Relaxed point defects in Cu4Sn7S16 (R3m)

Each is one defect in a periodic cell, named by the atoms that it adds and removes. Nearby atoms may have rearranged, and its site needn't be the most stable one. Unless it was free, the lattice is the bulk crystal's, which may come from another functional.

One interstitial C atom (CCu12S48Sn21, charge +1, atomic moments summing to 0.7 μB), relaxed in r2SCAN:
82
Lattice="-11.0741 -6.3936 0 -11.0741 6.3936 0 -3.6914 -2.1312 -12.1199" pbc="T T T"
S -14.774 -6.273 -12.058
S -20.369 -3.253 -12.058
S -16.549 -3.272 -12.091
S -11.062 0.125 -12.064
S -11.109 -6.407 -12.024
S -12.992 -3.238 -12.043
S -9.173 -3.085 -11.958
S -5.598 -3.086 -11.976
S -14.727 -0.013 -12.048
S -12.839 3.17 -12.039
S -7.382 -0.023 -11.888
Sn -16.587 -5.294 -10.551
Sn -12.985 -5.299 -10.556
Sn -9.227 -5.242 -10.611
Sn -22.129 -2.18 -10.579
Sn -14.797 -2.188 -10.623
Sn -16.626 1.147 -10.639
Sn -12.858 1.097 -10.576
Sn -9.26 1.098 -10.544
Sn -7.377 -2.132 -10.396
S -14.782 -4.234 -9.058
S -16.605 -1.057 -9.086
S -12.975 -1.066 -9.058
S -18.456 2.091 -9.05
S -18.467 -4.345 -8.964
S -11.09 -4.344 -8.998
S -23.926 -1.048 -9.012
S -20.337 -1.048 -9.048
S -14.759 2.035 -9.025
S -11.077 2.149 -9.047
S -9.189 -1.021 -8.918
S -5.573 -1.013 -8.928
Cu -14.74 4.223 -8.27
Cu -18.478 -2.17 -8.245
Cu -11.101 -2.169 -8.229
Sn -14.783 -0.106 -7.493
Sn -22.13 -0.042 -7.407
Sn -7.39 -0.007 -7.33
S -14.773 -2.138 -5.973
S -16.603 0.959 -6.018
S -12.94 0.951 -6.03
S -14.758 4.217 -5.951
S -12.84 -5.383 -5.93
S -18.502 -2.18 -5.916
S -11.031 -2.18 -5.914
S -20.337 0.977 -5.912
S -9.202 0.998 -5.856
S -5.6 1.029 -5.875
S -11.084 4.267 -5.857
S -7.37 -2.127 -5.838
Sn -14.764 1.977 -4.656
Sn -16.627 -1.137 -4.453
Sn -12.91 -1.136 -4.451
Sn -11.016 -4.316 -4.384
Sn -5.54 -1.06 -4.399
Sn -1.845 -1.05 -4.424
Sn -20.317 -1.091 -4.348
Sn -9.21 -1.094 -4.327
Sn -7.441 2.086 -4.348
Cu -14.761 -4.208 -3.04
S -16.714 -3.181 -2.959
S -12.805 -3.189 -2.973
S -14.772 -0.101 -3
S -3.684 -0.015 -3.007
S -9.243 -3.202 -2.903
S -11.113 -0.152 -2.904
S -18.42 -0.141 -2.914
S -22.163 -0.038 -2.872
S -7.377 -0.033 -2.85
S -9.208 3.214 -2.892
S -16.265 3.047 -2.798
S -13.268 3.046 -2.81
Cu -11.12 2.054 -2.271
Cu -18.389 2.05 -2.242
C -14.758 3.178 -1.768
Cu -18.453 -2.084 -1.398
Cu -11.037 -2.14 -1.426
Cu -3.709 -1.297 -1.223
Cu -14.769 -0.115 -0.612
S -14.753 2.148 -0.299
Cu -11.025 -6.341 -0.232
Cu -7.43 0.058 -0.232

One interstitial C atom (CCu12S48Sn21, charge +3, atomic moments summing to 0.6 μB), relaxed in r2SCAN:
82
Lattice="-11.0741 -6.3936 0 -11.0741 6.3936 0 -3.6914 -2.1312 -12.1199" pbc="T T T"
Cu -11.159 -2.097 -12.054
S -11.169 -6.394 -12.005
S -14.858 -6.31 -12.024
S -20.416 -3.199 -12.023
S -16.594 -3.192 -11.983
S -13.073 -3.23 -12.027
S -9.243 -3.192 -11.998
S -11.097 0.128 -12.037
S -7.44 0.055 -11.962
S -12.961 3.186 -11.983
S -14.809 0.011 -11.904
S -18.454 0.155 -11.927
S -5.672 -3.272 -11.807
Cu -3.793 -2.115 -11.83
Sn -13.058 -5.317 -10.586
Sn -9.359 -5.292 -10.645
Sn -22.237 -2.164 -10.575
Sn -7.522 -2.062 -10.581
Sn -12.898 1.12 -10.558
Sn -16.626 -5.275 -10.55
Sn -14.791 -2.179 -10.501
Sn -9.308 1.149 -10.537
Sn -16.563 1.002 -10.401
S -11.168 -4.283 -9.069
S -20.381 -1.003 -9.065
S -12.895 -7.4 -8.981
S -18.493 -4.325 -8.968
S -14.814 -4.281 -9.023
S -12.988 -1.018 -9
S -9.271 -0.989 -9.02
S -5.637 -1.042 -9.029
S -11.111 2.168 -9.035
S -16.558 -1.072 -8.893
S -14.743 2.064 -8.899
S -7.613 -4.144 -8.718
Cu -18.519 -2.117 -8.252
Cu -11.119 -2.135 -8.252
Cu -3.734 -2.107 -8.241
Sn -11.05 -6.311 -7.515
Sn -7.42 -0.064 -7.482
Sn -14.696 -0.024 -7.34
C -8.2 -3.796 -7.107
S -9.046 -5.044 -6.219
S -7.521 -2.447 -6.217
S -21.98 -1.946 -5.986
S -12.768 -5.31 -5.94
S -18.421 -2.194 -5.932
S -14.72 -2.107 -5.897
S -11.108 -2.112 -5.937
S -5.594 0.799 -5.933
S -9.14 0.925 -5.923
S -16.51 1.005 -5.908
S -12.911 1.033 -5.89
S -14.719 4.266 -5.907
Sn -12.806 5.358 -4.455
Sn -11.085 -4.185 -4.38
Sn -16.553 -1.095 -4.424
Sn -9.274 -1.122 -4.394
Sn -12.94 -1.043 -4.372
Sn -7.32 2.016 -4.437
Sn -14.726 2.107 -4.411
Sn -20.208 -1.272 -4.282
Sn -5.295 -1.053 -4.191
S -16.635 -3.216 -3.007
S -9.243 -3.202 -2.994
S -7.343 -0.145 -2.985
S -22.005 0.034 -3.032
Cu -18.415 2.071 -2.994
S -16.507 3.176 -2.973
S -12.89 3.241 -3.025
Cu -14.691 -4.255 -2.885
S -12.796 -3.11 -2.897
S -18.402 -0.15 -2.946
S -11.055 -0.13 -2.923
S -3.491 -0.073 -2.861
S -14.759 0.012 -2.878
Cu -11.02 2.078 -2.902
S -9.066 3.097 -2.91
Cu -18.039 -2.244 -1.448
Cu -11.251 -1.889 -1.367
Cu -14.061 3.92 -1.265
Cu -14.813 0.073 -0.131
